Relaxed structures: amorphous SiO2/HfO2 with an oxide layer of 50% Li and 50% Mo

Each slab has the added oxide between SiO2 below and HfO2 above. Learned potentials melted, quenched and relaxed it. DFT then relaxed only its middle, for up to 12 steps.

A slab (Hf24Li4Mo4O110Si24), relaxed in r2SCAN:
166
Lattice="10.5 0 0 0 10.5 0 0 0 29" pbc="T T F"
O 7.487 4.775 5.15
O 4.785 4.361 5.259
O 6.222 2.207 5.422
O 2.153 3.563 5.619
O 9.976 4.324 5.583
O 9.567 6.902 5.615
Si 6.265 3.812 5.708
O 1.538 8.068 5.835
O 0.274 1.742 5.909
Si 8.825 5.439 5.912
O 9.984 9.557 6.004
O 6.051 10.086 5.982
O 8.296 1.01 6.075
Si 3.409 4.463 6.142
Si 0.625 3.317 6.153
O 2.889 5.972 6.163
O 4.306 8.141 6.239
Si 6.728 1.001 6.406
Si 10.488 8.053 6.353
Si 9.77 0.587 6.496
Si 2.859 7.511 6.603
Si 5.507 8.925 6.985
O 6.395 3.799 7.328
O 8.242 5.737 7.399
O 6.797 7.999 7.423
O 0.604 3.731 7.707
O 3.838 4.085 7.676
O 6.477 1.127 8.034
O 0.049 7.833 8.005
O 9.853 0.628 8.103
Si 7.15 6.618 8.216
O 2.609 7.785 8.187
Si 5.287 4.387 8.338
O 4.895 9.647 8.303
O 5.663 5.964 8.404
Si 1.255 8.075 9.045
Si 5.821 0.19 9.181
Si 0.749 3.293 9.275
Si 0.246 0.497 9.45
O 1.291 1.756 9.383
O 1.065 9.605 9.592
O 5.268 3.645 9.732
O 7.888 6.811 9.654
O 1.796 4.327 9.922
O 6.903 9.799 10.033
O 9.916 3.332 10.243
O 5.101 1.111 10.289
O 1.246 7.012 10.253
O 9.683 0.774 10.66
O 7.521 2.489 10.676
Si 1.935 5.674 10.865
Si 6.323 3.533 10.96
Li 3.671 3.748 11.005
Si 9.063 2.213 11.098
O 6.814 5.024 11.192
O 3.478 5.688 11.166
Si 7.521 6.492 11.223
O 6.27 7.593 11.443
Si 6.532 9.199 11.499
Li 4.548 6.958 11.751
Si 4.894 1.033 11.955
O 3.284 1.291 12.022
O 5.158 9.857 12.018
O 5.294 2.956 12.08
O 1.066 5.328 12.21
O 8.511 6.61 12.434
O 7.782 9.476 12.529
O 8.98 2.31 12.742
O 0.803 1.476 13.058
Si 2.39 1.657 13.31
O 2.499 3.326 13.383
O 5.696 1.189 13.472
Si 1.421 4.524 13.55
Li 8.758 5.2 13.617
O 4.287 6.962 13.646
O 6.947 4.24 13.752
Si 10.149 2.254 13.901
O 0.025 3.874 14.092
Mo 6.002 2.867 14.27
Mo 7.91 8.925 14.319
O 2.864 0.766 14.517
O 1.987 5.623 14.622
O 6.572 7.94 14.713
Li 6.413 5.974 14.779
O 4.576 3.627 15.034
Mo 3.218 6.971 14.973
O 9.342 8.093 15.04
O 7.753 10.367 15.242
O 2.692 8.611 15.253
O 9.976 1.631 15.362
O 6.965 2.335 15.637
O 8.189 5.789 15.588
O 4.207 6.448 16.342
Hf 3.062 0.015 16.396
O 0.551 6.828 16.546
O 4.612 1.284 16.626
Mo 9.22 6.769 16.598
O 2.057 2.079 16.73
Hf 3.816 3.01 16.908
Hf 7.388 0.98 17.227
Hf 0.144 1.444 17.317
O 6.41 9.858 17.515
O 1.411 10.263 17.585
O 8.452 7.857 17.727
O 9.18 0.05 17.802
O 8.905 2.601 17.763
O 5.266 4.334 17.773
O 3.772 9.258 17.787
O 2.423 4.66 17.918
O 9.544 5.39 17.96
Hf 4.339 6.093 18.426
Hf 1.008 6.179 18.442
O 6.574 1.809 18.843
O 2.697 7.186 18.929
O 3.808 2.454 18.984
O 5.653 7.338 19.006
O 0.539 2.476 19.077
O 0.281 7.845 19.203
Hf 5.567 9.291 19.175
Hf 9.25 3.819 19.262
Hf 2.183 9.191 19.256
Hf 9.294 9.243 19.374
Hf 5.701 3.363 19.525
Hf 2.209 3.425 19.575
O 7.437 4.459 19.867
O 3.999 4.847 20.021
O 0.547 4.878 19.957
O 7.45 9.831 19.98
O 3.85 10.084 20.046
O 0.443 10.226 19.999
O 2.193 3.612 21.609
O 5.695 3.609 21.608
O 9.19 3.611 21.606
O 2.197 8.862 21.613
O 5.69 8.86 21.607
O 9.192 8.86 21.61
O 2.192 0.89 21.805
O 5.691 0.888 21.806
O 9.192 0.887 21.804
O 2.193 6.14 21.804
O 5.693 6.137 21.801
O 9.193 6.139 21.804
Hf 0.442 5.027 22.091
Hf 3.942 5.025 22.09
Hf 7.442 5.025 22.09
Hf 0.442 10.277 22.094
Hf 3.941 10.275 22.095
Hf 7.44 10.275 22.092
Hf 2.192 2.363 23.194
Hf 5.692 2.363 23.194
Hf 9.191 2.363 23.191
Hf 2.194 7.611 23.196
Hf 5.693 7.612 23.192
Hf 9.193 7.612 23.195
O 0.441 1.218 23.619
O 3.94 1.216 23.62
O 7.442 1.217 23.616
O 0.439 3.659 23.565
O 3.943 3.658 23.566
O 7.442 3.659 23.568
O 0.443 6.466 23.618
O 3.944 6.464 23.616
O 7.443 6.466 23.616
O 0.441 8.908 23.569
O 3.946 8.907 23.572
O 7.44 8.909 23.566

A slab (Hf24Li4Mo4O110Si24), relaxed in r2SCAN:
166
Lattice="10.5 0 0 0 10.5 0 0 0 29" pbc="T T F"
O 8.751 1.072 5.148
O 0.899 1.515 5.264
O 9.747 3.645 5.355
O 7.981 8.925 5.425
O 6.188 0.344 5.625
O 9.071 6.394 5.631
O 3.649 1.097 5.679
Si 9.928 2.061 5.735
Si 7.746 10.481 5.865
O 7.373 4.471 6.004
Si 8.949 4.845 6.137
Si 2.13 1.106 6.263
Si 8.864 7.868 6.306
O 10.311 8.581 6.386
Si 5.07 1.144 6.478
O 5.533 2.681 6.644
O 1.906 10.106 6.839
Si 6.373 3.944 7.154
O 9.815 1.931 7.364
O 2.064 2.247 7.396
O 8.029 0.079 7.471
O 5.334 5.141 7.495
Si 0.784 9.171 7.523
O 9.45 4.824 7.694
O 8.181 7.773 7.792
O 4.922 0.519 7.978
O 1.421 7.861 8.208
Si 9.256 0.728 8.303
O 7.304 3.575 8.448
O 10.433 10.126 8.535
O 3.167 4.187 8.645
Si 4.35 5.271 8.764
O 3.718 6.763 8.843
Si 2.384 2.801 8.86
Si 8.385 4.687 8.912
Si 4.116 0.277 9.346
O 7.498 5.942 9.289
Si 7.629 7.56 9.348
Si 2.648 7.868 9.269
O 3.324 9.341 9.4
O 3.106 1.533 9.568
O 6.302 8.322 9.601
O 1.091 3.161 9.749
O 8.936 1.204 9.798
O 9.185 4.26 10.19
O 5.108 5.107 10.216
O 5.188 0.411 10.559
O 2.053 7.318 10.682
Li 5.314 7.455 10.748
Si 0.062 3.775 10.821
O 8.564 7.663 10.817
Si 8.826 1.567 11.373
O 4.706 2.808 11.4
O 7.257 2.014 11.48
O 0.67 5.087 11.524
Si 5.724 1.559 11.585
Si 4.591 4.394 11.589
O 9.989 2.627 11.797
O 3.153 5.087 11.83
Si 1.895 6.095 11.76
O 2.644 10.175 12.06
O 4.789 8.567 12.172
O 9.166 0.382 12.391
Si 8.305 7.468 12.417
Li 1.28 8.903 12.456
O 6.93 6.649 12.775
O 5.427 4.662 12.926
Mo 4.12 9.952 12.911
O 5.469 0.767 12.994
O 1.673 7.002 13.073
O 9.569 6.759 13.218
O 8.066 8.827 13.255
Si 9.162 9.935 13.69
Si 5.914 5.921 13.801
O 3.135 1.522 13.96
O 0.152 9.28 13.959
O 7.487 2.685 14.109
O 4.612 6.736 14.309
O 3.711 9.232 14.535
Mo 0.405 6.887 14.588
O 0.471 2.334 14.686
O 6.675 5.235 15.101
O 0.377 5.266 15.07
O 8.841 0.019 15.174
Mo 1.968 1.685 15.221
Si 3.744 7.751 15.283
Mo 7.096 3.451 15.537
O 2.16 7.38 15.518
O 9.858 7.693 15.817
O 1.642 0.069 16.001
O 5.731 2.576 16.267
Li 10.499 3.781 16.311
Hf 10.333 9.765 16.261
O 2.457 2.808 16.547
O 4.7 8.003 16.548
O 8.521 3.253 16.609
O 10.135 0.607 17.897
O 10.474 8.648 17.978
O 7.173 0.812 18.124
O 10.352 5.939 18.105
O 7.185 6.054 18.103
O 7.248 8.564 18.113
O 3.619 0.806 18.158
O 0.228 3.119 18.224
Hf 5.489 7.321 18.226
Hf 5.393 1.913 18.273
O 3.661 6.394 18.264
Hf 8.813 2.197 18.54
Li 1.75 7.312 18.527
Hf 8.927 7.366 18.469
Hf 2.146 2.363 18.573
O 6.801 3.233 18.817
O 4.034 3.364 18.765
O 5.177 8.854 19.541
O 1.936 8.988 19.568
Hf 0.114 9.982 19.608
Hf 7.15 9.963 19.617
Hf 0.164 4.792 19.661
Hf 3.488 5.125 19.723
Hf 3.543 10.054 19.747
Hf 7.253 4.898 19.753
O 8.945 3.692 19.923
O 1.92 3.761 19.945
O 8.927 8.864 19.955
O 5.405 0.911 20.128
O 8.859 0.921 20.15
O 1.782 0.989 20.085
O 5.432 5.96 20.123
O 1.781 6.203 20.198
O 8.848 6.22 20.183
O 0.112 5.024 21.825
O 3.604 5.017 21.822
O 7.106 5.018 21.82
O 0.105 10.274 21.82
O 3.606 10.269 21.818
O 7.11 10.267 21.818
O 0.107 2.302 22.011
O 3.607 2.295 22.015
O 7.109 2.294 22.014
O 3.607 7.544 22.017
O 7.109 7.544 22.015
O 0.109 7.55 22.014
Hf 1.855 1.183 22.3
Hf 5.357 1.181 22.302
Hf 8.859 1.182 22.303
Hf 1.857 6.431 22.309
Hf 5.357 6.431 22.305
Hf 8.859 6.433 22.304
Hf 0.108 3.768 23.406
Hf 3.607 3.766 23.405
Hf 7.108 3.766 23.404
Hf 0.108 9.02 23.404
Hf 3.608 9.018 23.402
Hf 7.109 9.017 23.403
O 1.856 2.618 23.829
O 5.358 2.618 23.828
O 8.86 2.619 23.831
O 1.858 5.061 23.785
O 5.356 5.059 23.778
O 8.855 5.06 23.776
O 1.858 7.871 23.832
O 5.358 7.869 23.829
O 8.859 7.869 23.831
O 1.856 10.312 23.773
O 5.357 10.31 23.774
O 8.856 10.31 23.779

A slab (Hf24Li4Mo4O110Si24), relaxed in r2SCAN:
166
Lattice="10.5 0 0 0 10.5 0 0 0 30" pbc="T T F"
O 8.5 3.417 5.336
O 6.526 1.433 5.854
Si 7.221 2.867 6.255
O 3.839 0.305 6.424
O 5.876 3.805 6.468
Si 9.366 3.855 6.725
Si 5.399 0.698 6.82
O 0.466 3.497 6.945
O 9.153 5.465 6.878
O 6.089 9.77 7.088
O 1.533 9.385 7.275
Si 2.679 0.043 7.572
O 8.234 2.994 7.608
O 3.312 3.668 7.569
O 7.688 7.738 7.666
O 1.906 1.447 7.803
Si 4.943 3.433 7.779
Si 1.785 3.06 7.87
O 5.182 1.82 8.011
Si 8.811 6.591 7.998
O 10.291 7.312 8.191
Si 6.584 8.789 8.255
Si 1.046 8.331 8.454
O 2.461 7.602 8.897
O 5.242 8.067 8.878
O 3.459 9.999 8.918
O 5.672 4.279 8.959
O 8.081 5.749 9.196
O 7.314 9.8 9.304
O 1.367 3.552 9.367
Si 3.756 8.474 9.449
Li 8.528 4.031 9.66
O 0.505 9.265 9.668
Si 5.512 4.537 10.574
O 9.72 2.925 10.832
Si 0.721 3.434 10.832
Si 7.595 9.742 10.884
O 4.125 5.337 10.969
O 3.802 8.082 11.029
O 6.626 5.531 11.218
O 9.166 9.989 11.209
O 5.695 3.08 11.339
Si 0.284 9.28 11.316
O 0.512 7.614 11.369
O 6.833 0.6 11.493
Li 9.004 1.442 11.525
O 0.797 4.923 11.496
O 6.991 8.339 11.465
O 4.119 1.001 11.637
O 1.811 2.475 11.607
O 1.61 10.338 11.585
Si 3.857 6.688 11.867
Si 2.514 1.087 11.993
Si 5.607 1.582 12.001
Si 6.678 6.883 12.098
Si 0.918 6.336 12.214
O 2.489 6.487 12.713
O 5.185 6.904 12.846
O 10.48 9.285 13.065
O 7.788 6.644 13.234
O 10.429 6.328 13.534
O 5.815 1.623 13.648
O 2.627 1.208 13.651
O 8.798 4.319 14.044
Si 8.968 5.937 14.034
O 8.506 1.792 14.222
O 0.462 2.701 14.35
O 7.232 9.822 14.449
Si 0.429 9.253 14.552
Li 4.217 1.521 14.732
Si 1.542 1.574 14.791
Si 9.44 3.021 14.759
O 1.634 8.181 14.882
O 0.717 0.233 15.149
Mo 7.1 0.86 15.076
Li 5.314 6.729 15.249
O 3.583 5.963 15.494
O 8.604 6.288 15.6
O 9.709 8.718 15.552
O 0.903 5.448 15.835
O 2.551 2.244 15.905
Mo 2.068 6.67 15.883
O 5.41 0.689 16.103
O 3.086 10.025 16.133
O 6.655 3.058 16.405
O 9.294 3.257 16.376
O 5.028 8.245 16.467
O 8.076 0.764 16.654
Hf 7.742 4.726 16.839
O 6.065 5.759 16.779
Mo 9.092 7.817 17.011
Mo 4.377 9.661 17.169
O 7.537 8.348 17.314
Si 2.275 2.147 17.528
O 0.816 1.479 17.593
O 2.017 7.257 17.606
Hf 5.782 1.91 17.827
O 9.266 6.095 17.852
Hf 9.394 1.787 18.043
O 3.577 1.249 18.083
O 9.994 8.69 18.313
O 2.386 3.489 18.392
O 5.039 3.616 18.629
Hf 5.385 5.662 18.63
O 5.598 10.442 18.567
O 3.446 9.122 18.791
O 7.327 4.846 18.911
O 7.441 2.104 18.994
O 9.989 3.507 19.091
O 3.472 5.813 19.471
O 5.836 7.351 19.458
Hf 2.432 7.477 19.549
O 9.955 0.955 19.783
Hf 9.455 5.538 19.77
O 0.578 6.834 20.02
Hf 3.809 0.352 20.051
Hf 3.375 3.606 20.175
O 2.25 1.701 20.437
O 4.951 1.957 20.429
Hf 6.713 3.334 20.442
O 8.527 7.235 20.38
Hf 10.148 8.722 20.4
Hf 6.813 8.595 20.53
Hf 0.398 2.485 20.618
O 1.593 9.238 20.715
O 5.187 4.558 20.934
O 1.536 4.227 20.955
O 8.504 4.242 21.045
O 5.136 9.647 21.015
O 8.473 9.71 20.957
O 3.324 3.083 22.591
O 6.82 3.087 22.594
O 10.326 3.091 22.59
O 3.325 8.335 22.582
O 6.825 8.338 22.587
O 10.325 8.34 22.59
O 3.326 0.361 22.785
O 6.827 0.366 22.779
O 10.326 0.367 22.777
O 3.324 5.609 22.778
O 6.826 5.613 22.781
O 10.324 5.617 22.788
Hf 1.572 4.498 23.073
Hf 5.075 4.494 23.072
Hf 8.576 4.501 23.075
Hf 1.575 9.749 23.069
Hf 5.077 9.748 23.069
Hf 8.576 9.749 23.069
Hf 3.326 1.832 24.175
Hf 6.826 1.832 24.175
Hf 10.327 1.834 24.171
Hf 3.326 7.082 24.166
Hf 6.826 7.085 24.17
Hf 10.326 7.087 24.175
O 1.571 3.126 24.547
O 8.577 3.126 24.545
O 1.577 8.377 24.541
O 5.074 8.377 24.54
O 8.575 8.379 24.543
O 1.574 0.683 24.598
O 5.078 0.685 24.596
O 8.576 0.684 24.597
O 5.071 3.127 24.551
O 1.577 5.936 24.599
O 5.075 5.936 24.593
O 8.573 5.937 24.604

A slab (Hf24Li4Mo4O110Si24), relaxed in r2SCAN:
166
Lattice="10.5 0 0 0 10.5 0 0 0 29" pbc="T T F"
O 1.021 2.878 5.204
O 8.848 3.365 5.184
O 9.662 0.844 5.334
O 8.934 8.699 5.331
O 3.728 3.622 5.369
O 1.872 5.429 5.391
O 8.555 5.945 5.413
O 5.6 1.878 5.672
Si 10.038 2.383 5.724
O 6.349 4.383 5.666
Si 2.183 3.877 5.799
Si 7.954 4.515 5.93
O 3.03 7.819 6.018
Si 5.149 3.364 6.117
Si 9.135 7.288 6.133
Si 8.817 10.15 6.066
O 4.617 9.996 6.186
O 7.244 10.468 6.183
Si 1.817 6.752 6.346
O 0.26 7.228 6.31
Si 5.798 0.552 6.562
Si 4.233 8.568 6.853
O 5.679 7.827 7.048
O 10.024 2.492 7.352
O 2.139 3.711 7.42
O 8.171 4.303 7.545
O 8.223 7.359 7.492
O 9.385 9.998 7.567
O 4.959 3.397 7.745
O 2.187 6.271 7.857
O 5.723 0.973 8.145
Si 6.803 7.678 8.217
Si 9.48 3.697 8.293
O 0.044 4.913 8.396
O 3.749 8.803 8.367
O 1.15 9.013 8.365
Si 1.66 4.864 8.453
Si 10.202 9.527 8.848
Si 5.398 2.352 8.956
O 6.184 6.456 9.155
Li 3.96 6.745 9.204
O 6.967 8.935 9.215
Si 2.471 9.177 9.299
O 10.372 0.308 9.798
O 6.703 2.83 9.804
O 9.415 3.163 9.776
O 9.422 8.452 9.776
O 2.313 4.738 9.904
O 2.38 0.158 9.952
O 4.221 2.201 10.065
O 2.604 7.954 10.357
Si 7.992 8.832 10.56
Si 6.292 6.41 10.821
Si 1.023 0.545 10.881
O 4.745 6.819 11.216
Si 9.906 3.144 11.314
O 6.64 4.939 11.332
O 7.422 7.445 11.268
Si 6.887 3.335 11.362
O 0.5 1.944 11.509
Si 2.015 4.643 11.532
O 8.094 10.027 11.546
Si 4.119 2.289 11.712
O 0.403 4.389 11.708
Si 3.298 7.391 11.742
O 8.399 3.044 11.987
O 3.024 3.473 12.037
O 2.373 6.115 12.117
O 1.313 10.084 12.141
O 5.645 2.663 12.194
O 3.61 0.895 12.379
O 3.433 8.652 12.729
Si 2.717 10.144 13.015
Li 8.912 0.049 13.061
O 10.325 0.505 14.308
O 8.621 5.45 14.416
O 3.723 5.547 14.363
O 2.45 10.237 14.561
O 1.274 5.622 15.579
Li 10.341 6.885 15.59
O 0.693 8.608 15.649
O 6.532 8.726 15.63
Li 3.126 8.773 15.635
Mo 0.574 10.341 15.733
Mo 2.975 5.509 15.884
O 6.221 5.546 15.852
Mo 7.912 5.391 15.974
O 4.373 10.153 16.582
O 3.35 3.905 16.733
O 3.446 7.078 16.749
O 9.66 0.032 16.828
O 8.387 3.78 16.783
O 8.747 6.834 16.8
O 1.808 0.627 16.983
Mo 6.04 9.566 17.001
O 7.024 0.527 17.244
Hf 3.147 0.062 18.312
O 7.303 8.748 18.389
O 2.185 5.471 18.64
O 2.198 8.779 18.58
O 4.809 8.873 18.566
Hf 8.689 10.476 18.623
O 4.23 1.833 18.693
O 9.51 1.879 18.744
Hf 3.435 3.798 18.742
O 4.697 5.413 18.712
O 7.403 5.434 18.678
O 9.934 5.367 18.692
O 9.86 8.789 18.747
Hf 8.636 3.765 18.767
Hf 3.353 7.124 18.921
Hf 8.636 7.075 18.903
O 1.76 3.349 19.842
O 1.76 0.358 19.877
O 6.986 3.302 19.884
O 7.042 0.268 19.964
Hf 0.774 5.372 20.147
Hf 0.797 8.888 20.133
Hf 5.647 1.771 20.202
Hf 0.44 1.852 20.203
Hf 6.025 5.364 20.157
Hf 6.02 8.893 20.212
O 1.891 7.143 20.433
O 7.157 7.186 20.403
O 9.796 0.057 20.595
O 4.558 3.643 20.624
O 9.816 3.668 20.64
O 9.886 7.06 20.614
O 4.625 7.169 20.602
O 4.583 0.02 20.673
O 0.488 1.857 22.271
O 5.74 1.86 22.291
O 0.488 5.352 22.275
O 5.738 5.358 22.29
O 0.488 8.858 22.273
O 5.741 8.854 22.289
O 3.212 1.856 22.478
O 8.459 1.853 22.475
O 3.214 5.353 22.481
O 8.459 5.355 22.468
O 3.215 8.857 22.48
O 8.46 8.853 22.465
Hf 4.329 0.107 22.773
Hf 9.576 0.104 22.752
Hf 4.33 3.604 22.776
Hf 9.577 3.605 22.753
Hf 4.331 7.106 22.773
Hf 9.579 7.104 22.753
Hf 1.736 1.854 23.861
Hf 6.995 1.852 23.872
Hf 1.74 5.351 23.863
Hf 6.996 5.354 23.87
Hf 1.739 8.855 23.861
Hf 6.997 8.851 23.868
O 0.444 0.11 24.227
O 5.7 0.107 24.245
O 0.445 3.603 24.228
O 5.701 3.608 24.25
O 0.446 7.105 24.227
O 5.7 7.105 24.249
O 2.885 0.104 24.294
O 8.143 0.098 24.286
O 2.887 3.601 24.297
O 8.144 3.605 24.286
O 2.886 7.104 24.29
O 8.144 7.104 24.284

A slab (Hf24Li4Mo4O110Si24), relaxed in r2SCAN:
166
Lattice="10.5 0 0 0 10.5 0 0 0 29" pbc="T T F"
O 0.058 4.29 5.026
O 0.013 8.662 5.018
O 9.067 2.102 5.135
O 8.322 10.027 5.097
O 1.52 6.485 5.269
O 8.272 7.332 5.292
O 6.614 1.457 5.416
O 2.605 4.09 5.391
O 2.578 8.879 5.358
O 8.034 4.657 5.488
Si 9.26 3.594 5.695
Si 1.286 8.006 5.746
Si 9.034 8.709 5.668
Si 8.101 0.973 5.771
Si 1.323 4.971 5.766
O 4.821 10.1 5.781
O 4.25 2.17 5.875
O 4.728 7.453 5.912
O 4.949 4.838 6.214
Si 3.943 8.838 6.208
Si 5.319 1.043 6.271
Si 3.852 3.66 6.303
Si 8.076 6.075 6.295
Si 5.199 6.271 6.918
O 6.773 6.34 7.179
O 9.481 3.463 7.312
O 9.126 8.83 7.292
O 8.233 0.871 7.394
O 1.112 4.947 7.394
O 9.29 6.03 7.377
O 1.049 8.034 7.359
O 3.565 8.89 7.787
O 5.707 0.946 7.861
O 3.523 3.583 7.864
Si 10.117 4.784 8.016
Si 10.39 8.672 8.295
O 4.507 6.543 8.366
Si 7.152 0.854 8.613
O 1.491 1.993 8.64
O 0.349 10.108 8.853
Si 2.779 2.897 9.071
Si 3.791 7.866 9.053
Li 6.608 8.17 9.185
O 7.378 2.168 9.542
O 10.006 7.694 9.505
Si 0.713 0.963 9.631
O 10.089 4.713 9.595
O 7.343 10.057 9.617
O 3.769 1.888 9.881
O 2.337 4.096 10.04
O 4.858 8.752 9.951
O 9.882 1.702 10.133
O 2.655 7.401 10.077
O 7.451 7.025 10.254
Si 8.922 7.433 10.685
Si 8.472 2.149 10.755
O 1.669 0.694 10.913
Si 9.855 4.681 11.2
Si 3.119 1.353 11.282
Si 7.641 9.949 11.3
O 8.614 3.62 11.425
O 8.843 8.875 11.5
O 9.402 6.174 11.638
Si 4.75 9.208 11.554
Si 2.251 4.16 11.661
Li 7.06 5.814 11.68
O 4.05 0.156 11.832
O 7.984 0.964 11.752
Si 2.596 7.182 11.772
O 0.651 4.179 12.001
O 6.295 9.399 11.997
O 2.928 5.569 12.069
O 2.898 2.724 12.156
O 3.975 7.997 12.263
O 1.274 7.721 12.371
Li 10.465 8.361 13.439
O 7.17 5.446 13.514
O 8.913 10.164 13.994
O 3.027 3.112 14.748
Mo 7.118 5.286 15.24
O 10.059 8.287 15.426
O 5.443 4.91 15.724
Mo 9.131 10.072 15.676
O 8.359 4.13 15.835
O 2.284 6.495 15.767
O 7.423 6.847 15.99
O 0.164 0.305 16.174
O 8.095 1.073 16.195
O 0.641 3.596 16.187
Mo 2.34 2.948 16.281
Hf 3.88 5.994 16.75
Hf 0.897 7.59 16.677
O 4.901 7.703 16.697
O 2.61 1.265 16.851
O 2.168 9.089 16.948
O 7.803 9.247 16.876
Li 3.995 9.339 16.949
O 3.284 4.025 17.339
Hf 9.639 3.967 17.53
O 0.113 5.936 17.745
Hf 6.622 7.853 17.694
Hf 7.114 0.809 17.89
O 5.814 2.276 17.928
Hf 1.306 0.089 17.998
O 7.969 5.221 18.226
O 10.486 8.976 18.206
O 0.325 2.005 18.297
O 5.735 9.695 18.309
O 5.401 5.751 18.468
O 2.785 6.33 18.477
O 8.25 2.662 18.568
Hf 6.415 3.913 18.862
O 3.214 10.292 19.129
O 8.505 0.232 19.28
O 7.918 7.754 19.374
O 10.119 4.302 19.579
Hf 1.169 5.818 19.568
Hf 9.665 1.863 19.905
Hf 9.486 9.077 19.942
Hf 8.704 5.918 20
O 4.764 7.939 19.988
Hf 4.073 5.769 20.101
Mo 4.598 9.718 20.059
O 0.485 0.123 20.277
O 10.372 7.267 20.29
O 5.091 4.006 20.362
O 5.79 0.518 20.452
O 2.332 4.431 20.497
O 7.518 4.409 20.669
O 2.405 6.915 20.913
O 8.316 1.716 21.544
O 0.349 2.24 21.681
O 3.382 9.995 21.668
O 0.041 5.441 21.876
O 8.292 6.558 21.919
O 4.875 5.772 22.035
O 8.464 9.388 21.975
O 5.779 9.146 22.117
Hf 1.668 0.595 22.316
Hf 1.383 3.941 22.281
Hf 6.367 4.253 22.302
Hf 6.809 0.492 22.384
O 5.672 2.331 22.457
Hf 1.274 7.202 22.538
O 0.816 9.171 22.653
O 2.695 2.491 22.808
Hf 6.946 7.675 23.064
Hf 9.366 2.177 23.227
O 8 3.672 23.348
O 2.311 5.397 23.287
Hf 9.155 5.484 23.444
Hf 4.154 9.312 23.519
O 2.858 7.725 23.745
Hf 9.539 9.455 23.685
O 0.187 0.727 23.837
O 6.877 5.748 23.75
O 8.189 0.633 23.892
Hf 4.281 2.082 23.89
O 10.463 3.865 23.869
Hf 4.165 5.985 23.85
O 10.238 7.144 23.93
O 2.959 0.374 24.049
O 5.473 0.392 24.01
O 5.243 7.698 24.283
O 4.612 4.032 24.364
O 8.005 8.433 24.457
